Relaxed structures from a DFT study of atomic O adsorbed on Al/Co-terminated CoAl(110)

They can include metastable forms and reference structures, such as a clean host or a free molecule. Learned potentials proposed many of the starting structures, and made any amorphous part.

A slab (Al32Co32O), relaxed in rev-vdW-DF2 with the first 32 atoms held:
65
Lattice="9.8332 0 0 -3.2777 9.2708 0 0 0 20" pbc="T T F"
Al 0 0 6
Co 2.458 0 6
Al 4.917 0 6
Co 7.375 0 6
Co -0.819 2.318 6
Al 1.639 2.318 6
Co 4.097 2.318 6
Al 6.555 2.318 6
Al -1.639 4.635 6
Co 0.819 4.635 6
Al 3.278 4.635 6
Co 5.736 4.635 6
Co -2.458 6.953 6
Al 0 6.953 6
Co 2.458 6.953 6
Al 4.917 6.953 6
Co 0.819 1.159 8.007
Al 3.278 1.159 8.007
Co 5.736 1.159 8.007
Al 8.194 1.159 8.007
Al 0 3.477 8.007
Co 2.458 3.477 8.007
Al 4.917 3.477 8.007
Co 7.375 3.477 8.007
Co -0.819 5.794 8.007
Al 1.639 5.794 8.007
Co 4.097 5.794 8.007
Al 6.555 5.794 8.007
Al -1.639 8.112 8.007
Co 0.819 8.112 8.007
Al 3.278 8.112 8.007
Co 5.736 8.112 8.007
Al 0.002 0.007 10.007
Co 2.457 0.001 9.995
Al 1.633 2.313 10.007
Co 4.097 2.314 9.994
Al 6.558 2.315 10.015
Co 9.011 2.319 10.005
Al -1.636 4.634 10.015
Co 0.829 4.64 10.016
Al 3.279 4.63 10.017
Co 5.728 4.641 10.009
Al 0.005 6.949 10.01
Co 2.467 6.947 10.011
Co -2.455 6.955 9.994
Al 4.921 6.954 10.017
Al 1.645 9.267 10.01
Co 4.095 9.26 10.016
Co 0.808 1.167 11.94
Co 5.728 1.155 11.938
Co 2.437 3.454 11.915
Co 7.373 3.478 11.938
Co -0.819 5.803 11.937
Co 4.142 5.763 11.946
Co 5.75 8.14 11.915
Co 0.738 8.169 11.905
Al 3.258 1.179 12.15
Al 4.922 3.459 12.115
Al 6.574 5.795 12.115
Al -1.664 8.124 12.15
Al 8.188 1.17 12.158
Al -0.013 3.479 12.158
Al 1.596 5.796 12.208
Al 3.263 8.152 12.209
O 2.903 6.639 13.158

A slab (Al32Co32O), relaxed in rev-vdW-DF2 with the first 32 atoms held:
65
Lattice="9.8332 0 0 -3.2777 9.2708 0 0 0 20" pbc="T T F"
Al 0 0 6
Co 2.458 0 6
Al 4.917 0 6
Co 7.375 0 6
Co -0.819 2.318 6
Al 1.639 2.318 6
Co 4.097 2.318 6
Al 6.555 2.318 6
Al -1.639 4.635 6
Co 0.819 4.635 6
Al 3.278 4.635 6
Co 5.736 4.635 6
Co -2.458 6.953 6
Al 0 6.953 6
Co 2.458 6.953 6
Al 4.917 6.953 6
Co 0.819 1.159 8.007
Al 3.278 1.159 8.007
Co 5.736 1.159 8.007
Al 8.194 1.159 8.007
Al 0 3.477 8.007
Co 2.458 3.477 8.007
Al 4.917 3.477 8.007
Co 7.375 3.477 8.007
Co -0.819 5.794 8.007
Al 1.639 5.794 8.007
Co 4.097 5.794 8.007
Al 6.555 5.794 8.007
Al -1.639 8.112 8.007
Co 0.819 8.112 8.007
Al 3.278 8.112 8.007
Co 5.736 8.112 8.007
Al 4.911 0.003 9.988
Al 9.823 0.007 9.991
Co -0.818 2.324 10.003
Al 1.629 2.306 10.039
Co 4.084 2.319 9.998
Al 6.539 2.329 10.016
Co 0.824 4.627 9.997
Al 3.275 4.636 10.014
Co 5.729 4.647 9.998
Al 8.189 4.64 9.989
Al 0.013 6.944 10.023
Co -2.451 6.975 10.031
Co 2.467 6.951 9.998
Al 4.924 6.965 10.037
Co -0.838 9.255 10.029
Co 4.092 9.266 10.003
Co 5.673 1.148 11.93
Co 2.453 3.488 11.946
Co 7.364 3.538 11.93
Co -0.84 5.728 11.921
Co 4.083 5.794 11.946
Co 0.877 8.153 11.92
Co 0.681 1.116 12.01
Co 5.731 8.258 12.008
Al 3.241 1.166 12.123
Al 8.056 1.256 12.087
Al -0.005 3.46 12.146
Al 4.914 3.478 12.132
Al 1.615 5.81 12.129
Al 6.536 5.825 12.125
Al 3.294 8.121 12.146
Al -1.457 7.985 12.241
O -2.705 8.868 13.148

A slab (Al32Co32O), relaxed in rev-vdW-DF2 with the first 32 atoms held:
65
Lattice="9.8332 0 0 -3.2777 9.2708 0 0 0 20" pbc="T T F"
Al 0 0 6
Co 2.458 0 6
Al 4.917 0 6
Co 7.375 0 6
Co -0.819 2.318 6
Al 1.639 2.318 6
Co 4.097 2.318 6
Al 6.555 2.318 6
Al -1.639 4.635 6
Co 0.819 4.635 6
Al 3.278 4.635 6
Co 5.736 4.635 6
Co -2.458 6.953 6
Al 0 6.953 6
Co 2.458 6.953 6
Al 4.917 6.953 6
Co 0.819 1.159 8.007
Al 3.278 1.159 8.007
Co 5.736 1.159 8.007
Al 8.194 1.159 8.007
Al 0 3.477 8.007
Co 2.458 3.477 8.007
Al 4.917 3.477 8.007
Co 7.375 3.477 8.007
Co -0.819 5.794 8.007
Al 1.639 5.794 8.007
Co 4.097 5.794 8.007
Al 6.555 5.794 8.007
Al -1.639 8.112 8.007
Co 0.819 8.112 8.007
Al 3.278 8.112 8.007
Co 5.736 8.112 8.007
Al 4.919 0.007 10.007
Co 7.373 0.001 9.995
Al 1.641 2.316 10.015
Co 4.094 2.319 10.005
Al 6.549 2.313 10.007
Co 9.013 2.314 9.995
Al -1.638 4.631 10.018
Co 0.811 4.641 10.009
Al 3.281 4.633 10.015
Co 5.745 4.641 10.016
Co -2.45 6.947 10.011
Al 4.922 6.949 10.011
Al 0.004 6.954 10.017
Co 2.462 6.954 9.995
Al -3.272 9.267 10.01
Co -0.821 9.261 10.016
Co 0.812 1.155 11.938
Co 5.724 1.167 11.94
Co 2.456 3.479 11.939
Co 7.353 3.453 11.915
Co -0.774 5.762 11.947
Co 4.098 5.803 11.938
Co 0.833 8.14 11.916
Co 5.655 8.169 11.905
Al 0.006 3.459 12.115
Al 1.657 5.795 12.115
Al 3.252 8.124 12.15
Al 3.271 1.17 12.158
Al 8.175 1.179 12.15
Al 4.904 3.479 12.158
Al 6.513 5.795 12.209
Al -1.655 8.152 12.208
O -2.013 6.639 13.159
